Relaxed structures: amorphous SiO2/HfO2 with an oxide layer of 75% Ge and 25% Hg

Each slab has the added oxide between SiO2 below and HfO2 above. Learned potentials melted, quenched and relaxed it. DFT then relaxed only its middle, for up to 12 steps.

A slab (Ge6Hf24Hg2O110Si24), relaxed in r2SCAN:
166
Lattice="10.5 0 0 0 10.5 0 0 0 29" pbc="T T F"
O 3.78 10.468 5.1
O 1.109 0.936 5.179
O 9.047 0.356 5.389
O 6.567 9.819 5.359
O 8.426 7.992 5.517
Si 2.573 0.771 5.859
Si 8.095 9.594 5.891
Si 10.237 1.318 6.014
O 10.096 2.97 6.024
O 6.473 6.124 6.016
Si 5.128 10.182 6.024
O 3.135 2.263 6.198
O 8.878 5.301 6.263
Si 7.968 6.648 6.373
O 5.051 3.951 6.543
O 5.435 1.147 6.706
O 4.681 8.892 6.909
Si 4.541 2.48 6.994
Si 9.962 4.317 6.986
Si 5.628 5.337 7.166
O 0.673 5.413 7.265
O 2.347 10.496 7.295
O 8.275 9.634 7.504
O 10.433 0.871 7.568
O 2.32 7.533 7.684
O 4.578 6.407 7.774
O 7.896 7.128 7.942
Si 3.906 7.888 7.923
O 10.276 7.886 8.147
Si 0.96 6.769 8.159
Si 1.273 0.52 8.399
O 9.624 3.639 8.433
O 6.603 4.826 8.365
Si 8.754 8.41 8.456
O 4.354 2.448 8.601
O 1.802 1.911 9.046
O 3.929 8.352 9.447
O 1.051 9.957 9.601
Si 3.137 2.594 9.659
O 1.232 6.258 9.701
Si 6.862 5.25 9.923
O 8.492 8.914 9.935
Si 9.459 3.739 10.005
O 2.794 4.119 10.085
O 8.394 4.912 10.341
O 6.614 6.806 10.275
O 8.903 2.266 10.396
O 0.291 4.087 10.825
Si 1.612 5.056 10.754
O 3.615 1.709 10.936
O 5.962 4.352 10.941
Si 4.088 8.59 11.029
O 5.587 9.343 11.034
Si 1.163 9.643 11.198
Si 6.27 7.88 11.448
O 2.631 9.052 11.548
Si 8.801 9.103 11.508
O 10.381 8.736 11.68
Si 8.533 1.731 11.865
O 8.51 0.132 11.954
O 0.956 0.523 11.981
O 4.76 7.366 11.953
O 1.985 5.646 12.206
O 7.681 8.152 12.242
O 7.14 2.408 12.309
Si 6.077 3.642 12.381
Si 3.51 2.068 12.504
O 9.761 2.318 12.817
O 2.01 2.688 12.779
O 4.596 3.21 12.839
Si 0.764 1.653 13.096
O 3.779 0.766 13.38
O 6.576 4.626 13.604
Hg 2.12 4.941 14.126
Hg 8.918 4.217 14.231
O 0.897 1.238 14.604
O 2.657 9.178 14.761
Ge 3.659 0.092 14.981
O 6.558 2.319 15.122
Ge 6.184 4.057 15.339
O 5.314 10.022 15.28
O 9.372 2.508 15.544
O 0.05 8.977 15.505
O 4.565 4.244 15.786
O 1.959 3.948 15.928
O 8.188 0.112 16.048
O 7.687 4.68 16.055
Ge 1.692 8.568 16.082
O 2.99 1.097 16.248
Ge 7.85 1.826 16.191
Hf 0.821 2.288 16.362
O 1.805 6.912 16.519
O 4.335 7.67 16.64
Ge 9.693 9.966 16.642
Ge 5.445 8.949 16.662
O 0.253 0.627 17.394
Hf 3.425 3.949 17.547
O 6.953 8.66 17.494
O 2.138 9.269 17.724
O 7.389 2.439 17.761
O 10.07 3.035 17.875
O 4.791 9.93 17.994
O 4.567 2.339 18.097
O 4.466 5.561 18.073
O 9.628 5.912 18.123
O 9.617 8.943 18.056
O 1.994 2.468 18.21
O 7.108 5.831 18.209
Hf 3.09 7.095 18.215
Hf 8.408 4.197 18.311
Hf 3.203 0.697 18.365
Hf 8.246 7.449 18.548
O 2.068 5.228 18.628
Hf 0.328 2.102 19.558
Hf 5.912 2.265 19.633
Hf 0.461 5.884 19.617
O 1.614 7.601 19.612
Hf 0.523 9.345 19.579
O 6.941 0.53 19.728
Hf 5.692 5.719 19.663
Hf 5.886 9.429 19.689
O 1.728 0.469 19.75
O 7.08 3.946 19.819
O 4.386 7.505 19.889
O 6.954 7.681 20.009
O 9.729 0.54 20.059
O 4.389 0.589 20.107
O 4.519 4.026 20.134
O 9.858 4.048 20.067
O 9.656 7.565 20.116
O 0.342 2.304 21.727
O 5.595 2.304 21.732
O 0.346 5.8 21.725
O 5.595 5.805 21.733
O 0.345 9.301 21.727
O 5.598 9.301 21.731
O 3.07 2.306 21.929
O 8.316 2.305 21.92
O 3.068 5.807 21.927
O 8.318 5.807 21.92
O 3.067 9.308 21.929
O 8.32 9.305 21.921
Hf 4.184 0.556 22.22
Hf 9.433 0.556 22.209
Hf 4.184 4.058 22.217
Hf 9.432 4.056 22.206
Hf 4.182 7.558 22.219
Hf 9.434 7.556 22.207
Hf 1.597 2.305 23.313
Hf 6.85 2.303 23.314
Hf 1.596 5.803 23.313
Hf 6.851 5.806 23.314
Hf 1.595 9.305 23.314
Hf 6.852 9.302 23.314
O 0.304 0.555 23.682
O 2.743 0.556 23.744
O 5.558 0.554 23.689
O 7.999 0.554 23.736
O 0.303 4.056 23.681
O 2.744 4.056 23.741
O 5.556 4.058 23.69
O 7.997 4.056 23.733
O 0.302 7.555 23.682
O 2.742 7.556 23.742
O 5.556 7.56 23.689
O 7.999 7.554 23.738

A slab (Ge6Hf24Hg2O110Si24), relaxed in r2SCAN:
166
Lattice="10.5 0 0 0 10.5 0 0 0 29" pbc="T T F"
O 2.121 7.28 5.14
O 0.8 4.905 5.156
O 3.674 9.359 5.446
O 4.831 1.484 5.55
O 0.813 2.128 5.502
O 10.127 7.461 5.511
O 3.021 3.514 5.617
Si 0.868 6.426 5.724
O 6.137 9.443 5.781
Si 1.425 3.586 5.905
O 0.05 10.174 5.915
Si 4.831 10.38 6.024
Si 3.241 7.932 6.112
Si 4.372 2.923 6.306
O 5.405 4.219 6.29
O 4.287 6.705 6.297
O 6.742 6.724 6.533
Si 9.913 8.779 6.465
Si 0.687 0.964 6.652
O 8.355 8.876 6.695
Si 6.857 8.357 6.777
Si 5.452 5.758 6.903
O 1.055 6.288 7.343
O 2.126 0.716 7.394
O 1.073 3.748 7.48
O 2.691 8.242 7.63
O 4.603 10.493 7.616
O 4.023 2.496 7.849
O 10.264 1.556 7.875
O 0.096 8.623 7.927
Si 3.498 0.993 8.247
Si 1.317 7.613 8.233
O 6.269 8.581 8.263
O 5.309 5.519 8.51
Si 0.381 2.865 8.634
O 9.577 3.423 9.423
O 3.458 0.823 9.823
O 1.439 2.449 9.814
O 1.435 7.313 9.81
Si 6.34 8.818 9.848
Si 5.282 6.068 10.026
O 7.71 9.639 10.147
O 1.716 4.822 10.393
O 3.802 6.585 10.362
O 6.359 7.261 10.377
O 5.062 9.473 10.614
Si 2.276 6.286 10.766
Si 9.152 2.99 10.944
O 10.358 10.2 10.899
O 5.629 4.825 10.958
O 8.524 1.488 11.13
Si 1.459 3.408 11.143
Si 3.881 10.477 11.121
Si 8.743 10.362 11.196
O 8.127 4.131 11.366
O 2.487 9.76 11.637
O 0.005 3.19 11.84
Si 0.889 9.554 11.984
Si 6.741 4.506 12.079
O 0.347 8.03 12.144
O 4.509 0.982 12.236
O 2.545 3.215 12.325
O 2.191 6.274 12.398
O 8.436 9.584 12.607
O 6.188 3.15 12.734
Hg 7.836 7.625 12.707
O 6.994 5.784 13.045
Si 5.316 1.927 13.293
Ge 0.896 6.916 13.389
O 0.66 10.155 13.474
O 10.006 6.117 14.018
O 6.337 0.988 14.096
Ge 2.662 3.036 14.063
O 4.317 2.633 14.367
O 4.448 7.544 14.384
O 8.975 0.938 14.531
O 1.823 1.591 14.494
O 1.58 7.812 14.735
Ge 9.916 10.004 14.68
O 2.215 4.389 15.083
Si 7.503 1.179 15.182
Hg 5.956 6.576 15.245
O 9.164 8.536 15.176
Ge 3.161 7.957 15.476
O 7.702 2.77 15.65
Ge 2.091 0.508 15.816
O 3.296 9.73 15.763
Hf 9.344 6.718 15.954
O 7.578 5.765 16.125
O 0.443 10.394 16.156
O 0.222 3.212 16.269
O 7.247 0.212 16.404
Si 1.294 4.457 16.453
O 0.468 5.804 16.592
Ge 9.051 3.005 16.712
O 3.185 6.895 16.856
O 2.421 1.374 17.297
O 2.257 4.308 17.805
O 9.096 1.671 17.879
O 8.826 7.061 17.925
O 8.737 4.192 17.976
O 5.642 6.882 18.121
O 5.497 1.581 18.2
O 5.55 4.392 18.163
O 5.469 9.59 18.206
Hf 3.961 5.721 18.299
O 2.014 9.603 18.287
O 9.065 9.705 18.313
Hf 0.273 0.244 18.368
Hf 7.203 0.351 18.401
Hf 7.303 5.741 18.421
Hf 3.843 0.366 18.504
O 0.485 1.913 19.486
Hf 5.537 3.013 19.626
O 3.58 1.955 19.743
Hf 9.091 3.08 19.718
Hf 1.984 3.299 19.689
O 3.651 7.148 19.679
O 0.358 7.213 19.692
Hf 9.101 8.18 19.665
Hf 5.566 8.264 19.698
O 7.381 1.912 19.8
Hf 1.954 8.283 19.793
O 7.328 7.106 19.969
O 7.357 4.429 20.11
O 3.733 4.49 20.073
O 7.202 9.644 20.129
O 0.253 4.321 20.177
O 0.286 9.74 20.181
O 3.822 9.691 20.193
O 2.026 3.282 21.797
O 5.524 3.284 21.799
O 9.025 3.279 21.801
O 2.026 8.53 21.813
O 5.524 8.531 21.813
O 9.025 8.528 21.812
O 2.026 0.556 22
O 5.529 0.556 22.003
O 9.026 0.551 22.005
O 2.025 5.808 21.998
O 5.531 5.808 22.003
O 9.028 5.806 21.999
Hf 0.276 4.694 22.283
Hf 3.777 4.696 22.283
Hf 7.278 4.694 22.286
Hf 0.277 9.942 22.297
Hf 3.776 9.944 22.297
Hf 7.275 9.942 22.299
Hf 2.027 2.033 23.382
Hf 5.527 2.032 23.384
Hf 9.027 2.028 23.385
Hf 2.027 7.275 23.392
Hf 5.528 7.277 23.394
Hf 9.028 7.274 23.392
O 0.277 0.884 23.815
O 3.777 0.885 23.813
O 7.277 0.883 23.818
O 0.279 3.323 23.754
O 3.773 3.324 23.754
O 7.272 3.321 23.756
O 0.276 6.128 23.814
O 3.776 6.129 23.812
O 7.282 6.128 23.817
O 0.277 8.569 23.768
O 3.775 8.57 23.768
O 7.272 8.568 23.77

A slab (Ge6Hf24Hg2O110Si24), relaxed in r2SCAN:
166
Lattice="10.5 0 0 0 10.5 0 0 0 29" pbc="T T F"
O 8.537 1.519 5.178
O 7.627 9.33 5.214
O 7.318 6.586 5.28
O 9.685 7.836 5.41
O 0.241 3.421 5.521
O 8.149 4.062 5.453
O 1.026 5.926 5.684
Si 9.214 2.897 5.837
O 5.529 4.662 5.825
Si 8.112 7.9 5.844
Si 7.677 0.293 5.909
Si 7.079 5.138 6.014
O 2.837 4.144 6.072
O 6.146 0.677 6.342
Si 1.261 4.443 6.322
Si 0.442 7.311 6.263
O 1.574 8.473 6.529
Si 4.309 4.074 6.751
O 4.557 2.524 7.063
O 8.451 0.153 7.327
O 9.367 2.627 7.435
O 7.882 7.853 7.465
O 7.405 5.312 7.606
Si 5.653 1.527 7.661
O 10.353 6.924 7.714
O 3.285 7.091 7.826
O 0.984 4.418 7.942
Si 2.449 8.462 7.912
Si 8.473 1.536 8.195
O 4.376 4.827 8.185
O 7.002 2.208 8.265
O 3.362 9.729 8.26
Si 7.291 6.694 8.454
O 5.745 7.101 8.603
Si 4.351 6.326 8.761
O 5.01 0.926 9.029
Si 0.492 7.162 9.235
O 1.408 8.472 9.164
O 9.239 1.162 9.537
Si 0.882 4.474 9.525
Si 3.805 0.01 9.569
O 1.464 5.959 9.773
O 7.698 6.22 9.935
O 9.821 4.535 9.994
O 2.554 0.831 10.205
O 1.731 3.354 10.351
O 3.984 6.686 10.365
O 9.884 7.226 10.392
O 4.351 9.399 10.58
Si 9.069 5.828 10.665
Si 9.256 0.937 11.14
Si 1.743 1.905 11.109
Si 3.968 8.035 11.354
O 0.256 1.52 11.548
O 9.091 9.907 11.515
O 7.962 1.834 11.603
O 2.495 8.316 12.085
O 8.9 5.53 12.22
O 5.262 1.783 12.405
O 2.757 2.098 12.425
O 5.114 7.949 12.492
Si 6.928 1.874 12.84
Hg 3.88 3.882 12.918
O 0.872 6.004 12.896
Hg 9.247 8.696 13.076
O 3.618 5.9 13.31
Si 3.906 1.241 13.357
O 3.591 10.169 13.39
O 7.168 3.329 13.464
Si 9.85 5.763 13.514
Si 2.269 9.2 13.467
O 7.113 0.539 13.704
O 6.592 6.054 13.66
O 1.036 10.229 13.739
Ge 5.132 6.897 13.869
Ge 2.059 6.258 14.141
O 9.964 4.39 14.346
O 9.419 7.11 14.318
O 2.129 7.984 14.618
Ge 6.811 4.597 14.679
O 4.027 1.828 14.78
O 9.283 0.83 15.07
O 5.156 4.235 15.062
O 1.088 2.35 15.201
Si 7.693 0.44 15.254
Ge 0.518 0.67 15.253
O 4.5 7.447 15.359
O 1.781 5.229 15.517
Ge 0.487 3.934 15.704
O 7.546 9.379 15.671
O 7.955 4.829 15.899
O 6.848 1.56 16.019
Hf 5.127 2.571 16.403
O 1.194 10.15 16.459
Hf 3.242 7.843 16.966
O 10.32 4.096 17.29
Hf 7.964 8.322 17.312
O 3.479 3.554 17.392
O 4.505 9.045 17.538
O 4.494 1.09 17.553
O 6.771 6.715 17.597
O 6.111 3.682 17.774
Hf 8.188 5.072 17.875
O 4.078 6.323 17.924
O 9.321 6.86 17.864
O 9.174 9.966 17.882
O 1.465 8.2 18.076
O 0.908 1.625 18.156
Hf 0.766 10.061 18.469
Hf 2.91 1.856 18.616
Ge 3.163 4.801 18.66
O 1.748 5.79 18.703
O 8.442 3.252 18.842
O 6.933 8.965 18.937
Hf 4.992 10.219 19.149
O 2.683 10.405 19.098
Hf 10.497 3.135 19.29
Hf 5.632 6.695 19.315
O 6.789 1.072 19.381
Hf 0.272 6.859 19.364
O 2.093 3.475 19.478
Hf 6.547 3.155 19.573
Hf 8.322 10.358 19.649
O 7.066 5.237 19.659
O 4.466 4.953 19.909
O 9.917 5.074 19.91
O 9.682 1.33 20.015
O 4.422 1.656 19.996
O 4.621 8.393 20.025
O 9.901 8.703 19.967
O 0.573 3.248 21.627
O 5.82 3.253 21.606
O 0.571 6.753 21.629
O 5.819 6.757 21.608
O 0.573 10.255 21.628
O 5.818 10.264 21.604
O 8.546 3.25 21.814
O 3.291 3.255 21.81
O 3.289 6.757 21.806
O 8.546 6.754 21.817
O 3.289 10.256 21.808
O 8.545 10.253 21.812
Hf 4.408 1.506 22.089
Hf 9.663 1.502 22.109
Hf 4.407 5.006 22.089
Hf 9.66 5.002 22.111
Hf 4.406 8.508 22.087
Hf 9.662 8.504 22.111
Hf 1.827 3.252 23.208
Hf 7.068 3.251 23.195
Hf 1.828 6.754 23.209
Hf 7.069 6.755 23.195
Hf 1.828 10.254 23.209
Hf 7.069 10.255 23.193
O 0.532 1.506 23.586
O 2.977 1.503 23.626
O 5.776 1.511 23.565
O 8.218 1.501 23.627
O 0.531 5.003 23.585
O 2.975 5.006 23.624
O 5.775 5.008 23.562
O 8.215 5.001 23.627
O 0.532 8.505 23.586
O 2.976 8.504 23.625
O 5.776 8.513 23.558
O 8.216 8.505 23.628

A slab (Ge6Hf24Hg2O110Si24), relaxed in r2SCAN:
166
Lattice="10.5 0 0 0 10.5 0 0 0 29" pbc="T T F"
O 0.289 7.352 5.217
O 8.168 8.371 5.215
O 5.524 9.154 5.347
O 7.539 0.433 5.375
O 8.546 5.795 5.425
O 2.95 8.216 5.422
Si 9.219 7.242 5.75
O 7.878 3.098 5.751
Si 7.068 9.426 5.817
O 3.415 0.221 6.077
O 9.895 1.526 6.144
O 10.325 4.081 6.122
Si 1.636 7.568 6.143
Si 4.06 9.236 6.076
Si 8.732 4.411 6.243
Si 8.265 1.59 6.252
O 1.94 2.366 6.27
Si 0.412 2.685 6.687
O 2.099 6.208 6.916
Si 2.875 1.327 7.121
O 1.203 8.597 7.333
O 9.375 7.399 7.367
O 7.112 9.356 7.449
O 4.313 8.902 7.628
O 7.849 1.303 7.831
O 4.19 2.051 7.767
O 8.316 4.594 7.787
O 6.386 6.797 8.101
Si 10.303 8.498 8.13
O 9.588 9.929 8.081
O 1.874 0.763 8.311
O 0.317 2.795 8.316
O 5.764 4.244 8.316
O 3.12 4.274 8.341
Si 2.657 5.803 8.391
Si 8.041 10.284 8.416
Si 6.989 5.287 8.505
Si 5.091 7.744 8.545
Si 4.426 3.384 8.67
O 3.954 6.67 8.847
Si 0.95 1.683 9.333
O 1.559 6.038 9.562
O 10.482 8.115 9.662
O 7.64 9.918 9.914
O 7.55 5.414 10.002
O 5.189 8.432 10.014
O 10.118 1.092 10.072
O 4.581 3.219 10.29
Si 1.174 7.354 10.43
O 2.443 8.354 10.502
O 1.862 2.148 10.604
O 8.839 3.224 11.07
Si 3.947 8.583 11.059
Si 7.984 4.591 11.319
Si 9.451 1.756 11.413
Si 7.86 9.727 11.512
O 4.007 10.106 11.611
Si 5.227 3.284 11.786
O 0.522 7.005 11.861
O 8.683 8.385 11.886
O 8.459 0.642 12.009
O 6.6 4.104 11.963
O 5.582 1.732 12.092
Si 1.62 2.273 12.24
O 8.751 5.69 12.231
O 4.122 7.52 12.284
O 6.448 9.678 12.29
Si 5.223 0.226 12.465
O 0.08 1.884 12.538
Si 9.52 7.103 12.492
O 1.679 3.871 12.585
O 4.33 4.042 12.895
O 2.567 1.406 13.203
Ge 2.859 4.375 13.746
Ge 3.226 7.654 13.776
O 2.13 8.987 13.904
O 4.862 0.193 14.062
O 2.545 6.076 14.144
O 9.748 7.312 14.082
Hf 2.588 0.17 14.883
O 5.875 2.682 15
O 4.356 8.033 15.046
O 2.685 3.591 15.281
Hg 8.297 7.789 15.3
Ge 5.682 0.998 15.452
O 1.051 1.223 15.532
O 0.154 4.68 15.797
O 7.143 0.312 16.023
O 7.725 4.523 15.977
O 4.967 5.356 15.979
Ge 6.063 3.991 16.131
O 4.136 0.77 16.295
Hf 1.299 2.875 16.522
Hg 1.461 6.157 16.508
Hf 5.125 7.344 16.673
O 6.931 8.244 16.657
O 2.264 9.694 16.829
Ge 9.22 4.522 16.872
O 9.849 3.008 17.488
O 5.483 3.396 17.695
O 3.02 6.744 17.759
O 9.255 5.926 17.853
O 9.351 0.534 18.002
O 2.055 1.44 17.997
O 2.376 3.973 18.01
Hf 7.537 10.192 17.982
O 5.812 0.708 18.24
O 5.787 6.108 18.217
O 10.225 8.468 18.216
Hf 0.745 10.125 18.206
Hf 3.821 10.376 18.178
O 4.966 8.667 18.311
Hf 4.133 4.843 18.379
O 7.718 8.568 19.233
O 7.7 3.253 19.33
O 2.353 9.04 19.3
Hf 9.362 7.137 19.395
Hf 9.384 2.163 19.469
Hf 6.003 2.281 19.522
Ge 2.405 7.323 19.633
Hf 6.124 7.419 19.63
Hf 2.262 2.562 19.665
O 3.924 0.91 19.936
O 0.482 3.313 19.899
O 4.207 3.551 19.879
O 0.831 6.503 19.883
O 0.596 0.696 19.99
O 7.619 0.805 19.972
O 3.945 6.374 20
O 7.633 6.183 20.094
O 2.368 2.062 21.657
O 5.864 2.058 21.655
O 9.367 2.056 21.655
O 2.36 7.31 21.651
O 5.867 7.307 21.653
O 9.369 7.307 21.653
O 2.365 4.783 21.846
O 5.867 4.782 21.847
O 9.367 4.779 21.842
O 2.367 10.035 21.848
O 5.866 10.032 21.845
O 9.367 10.031 21.844
Hf 7.617 0.649 22.137
Hf 0.617 0.651 22.138
Hf 4.117 0.652 22.139
Hf 0.615 5.901 22.135
Hf 4.116 5.899 22.134
Hf 7.618 5.898 22.135
Hf 2.366 3.316 23.239
Hf 5.866 3.314 23.238
Hf 9.366 3.315 23.237
Hf 2.365 8.564 23.235
Hf 5.866 8.564 23.235
Hf 9.367 8.563 23.236
O 0.617 2.024 23.61
O 4.117 2.025 23.612
O 7.616 2.023 23.607
O 0.616 7.273 23.609
O 4.112 7.274 23.602
O 7.618 7.273 23.605
O 0.614 4.465 23.664
O 4.116 4.466 23.664
O 7.618 4.465 23.665
O 0.615 9.715 23.665
O 4.117 9.714 23.664
O 7.615 9.714 23.664

A slab (Ge6Hf24Hg2O110Si24), relaxed in r2SCAN:
166
Lattice="10.5 0 0 0 10.5 0 0 0 29" pbc="T T F"
O 8.62 4.161 5.224
O 5.714 4.137 5.416
O 0.747 5.16 5.382
O 2.702 7.331 5.509
O 5.277 7.773 5.696
O 3.892 2.138 5.844
O 7.341 6.293 5.833
Si 7.195 4.681 5.894
Si 10.064 4.243 6.043
O 3.81 9.864 6.021
O 3.202 4.806 6.132
Si 2.022 5.938 6.099
Si 4.367 3.67 6.266
Si 3.845 8.242 6.263
O 0.061 2.708 6.393
Si 6.628 7.547 6.55
O 7.486 8.92 6.482
O 9.301 0.423 6.662
Si 3.911 0.792 6.802
Si 8.727 9.537 7.313
O 7.202 4.192 7.432
O 9.757 8.275 7.395
Si 9.943 1.676 7.517
O 9.688 4.899 7.495
O 1.394 6.51 7.481
O 2.667 0.768 7.812
O 5.21 1.019 7.798
O 4.679 3.568 7.856
O 3.847 7.892 7.867
O 6.277 7.185 8.116
Si 0.535 7.675 8.202
Si 8.517 4.153 8.352
O 1.433 8.998 8.446
O 8.979 2.593 8.468
O 0.371 0.977 8.648
Si 1.675 0.043 8.85
Si 5.148 2.332 8.784
O 8.257 10.079 8.764
Si 4.896 7.31 8.974
O 4.209 5.954 9.506
O 6.45 2.905 9.594
O 8.496 5.042 9.637
O 0.018 7.111 9.611
O 4.263 1.698 10.044
O 5.104 8.32 10.202
Si 8.404 10.376 10.367
O 1.909 10.395 10.466
O 8.053 1.37 10.834
O 3.014 3.891 10.781
Si 3.448 5.426 10.86
O 9.869 10.111 10.961
Si 7.068 2.606 11.087
O 2.036 6.217 11.074
Si 0.544 6.808 11.106
O 7.335 9.425 11.122
Si 8.382 5.299 11.196
O 7.196 6.384 11.342
Si 5.81 9.064 11.445
Si 4.524 1.374 11.618
Si 0.826 9.784 11.553
O 7.817 3.877 11.746
O 9.842 5.851 11.729
Hg 1.3 3.39 11.792
O 4.882 10.307 11.832
O 0.755 8.207 11.88
O 4.586 5.769 11.991
O 5.83 2.232 12.073
Si 5.985 6.432 12.427
O 9.997 2.72 12.631
O 3.31 1.575 12.689
O 5.828 8.035 12.731
O 1.26 10.419 12.97
O 6.69 5.635 13.637
O 1.944 4.602 13.695
Si 2.346 0.803 13.757
Ge 10.09 2.465 14.303
O 1.356 1.995 14.385
O 4.495 3.825 14.65
O 4.571 6.549 14.771
O 3.046 0.124 15.023
Ge 5.705 5.115 14.982
O 1.878 7.728 15.018
Ge 1.882 3.757 15.133
O 9.168 1.366 15.232
O 0.019 3.755 15.526
Hg 7.704 7.947 15.543
Ge 3.112 6.673 15.646
O 9.718 9.203 15.638
Ge 0.434 7.998 16
O 9.992 6.538 16.111
O 2.869 2.605 16.238
O 6.325 3.763 16.209
O 2.31 5.17 16.236
Ge 4.62 3.054 16.256
O 6.646 6.1 16.254
Hf 9.498 0.3 16.872
Hf 2.836 0.396 17.029
O 0.882 0.962 17.198
O 4.851 1.495 17.208
Hf 9.933 4.956 17.355
O 3.561 6.906 17.378
O 1.219 8.801 17.421
O 7.715 1.084 17.511
O 7.62 8.995 17.494
O 4.376 9.482 17.645
O 8.323 3.696 17.729
O 4.469 4.096 17.837
O 1.004 3.709 17.902
Hf 6.695 4.964 18.007
Hf 6.146 10.425 18.083
Hf 2.551 5.126 18.337
O 8.434 6.075 18.424
O 0.7 6.122 18.453
O 2.838 1.316 18.909
O 9.704 1.044 19.02
O 6.01 6.64 18.983
Hf 4.309 7.864 19.098
Hf 0.883 2.206 19.17
Hf 8.097 2.318 19.223
Hf 7.855 7.778 19.208
Hf 4.5 2.5 19.291
Hf 1.111 7.883 19.278
O 6.146 1.235 19.538
O 6.338 3.742 19.643
O 9.703 8.593 19.629
O 2.852 6.538 19.699
O 2.715 9.06 19.746
O 6.182 9.057 19.669
O 9.774 3.493 19.8
O 2.804 3.698 19.774
O 0.99 2.497 21.358
O 4.489 2.502 21.355
O 7.997 2.496 21.358
O 0.994 7.746 21.366
O 8.002 7.745 21.366
O 4.492 7.75 21.363
O 0.992 5.024 21.558
O 4.493 5.028 21.551
O 7.994 5.025 21.555
O 0.989 10.274 21.561
O 4.491 10.276 21.555
O 7.994 10.272 21.559
Hf 2.743 3.914 21.839
Hf 6.242 3.915 21.838
Hf 9.743 3.911 21.843
Hf 2.74 9.162 21.848
Hf 6.241 9.163 21.847
Hf 9.743 9.16 21.852
Hf 7.991 1.249 22.944
Hf 0.99 1.251 22.946
Hf 4.49 1.252 22.94
Hf 0.993 6.497 22.95
Hf 4.495 6.498 22.945
Hf 7.996 6.496 22.949
O 2.74 2.546 23.314
O 6.239 2.545 23.31
O 9.741 2.545 23.319
O 2.741 7.794 23.322
O 6.244 7.794 23.319
O 9.746 7.792 23.328
O 2.741 0.106 23.37
O 6.239 0.105 23.368
O 9.739 0.103 23.374
O 9.742 5.35 23.371
O 2.746 5.351 23.367
O 6.243 5.352 23.366
